Relaxed structures from a DFT study of gaseous H2NO; name: aminoxyl radical

They can include metastable forms and fragments. An ion may have rearranged or come apart. Learned potentials proposed many of the starting structures.

The neutral form of N(O)H2 (2 H, 1 N and 1 O atoms, doublet), relaxed in ωB97X-D3(BJ):
4
pbc="F F F"
N -0.088 0.029 0.003
O 0.647 -0.709 -0.725
H -0.067 1.034 -0.129
H -0.492 -0.354 0.851

The cation of N(O)H2 (2 H, 1 N and 1 O atoms, charge +1, singlet), relaxed in ωB97X-D3(BJ):
4
pbc="F F F"
N -0.016 0.017 0.017
O 0.641 -0.649 -0.677
H -0.104 1.042 -0.169
H -0.521 -0.409 0.828

The anion of N(O)H2 (2 H, 1 N and 1 O atoms, charge -1, singlet), relaxed in ωB97X-D3(BJ):
4
pbc="F F F"
N -0.328 0.007 -0.124
O 0.77 -0.688 -0.71
H -0.041 0.99 -0.018
H -0.401 -0.309 0.852
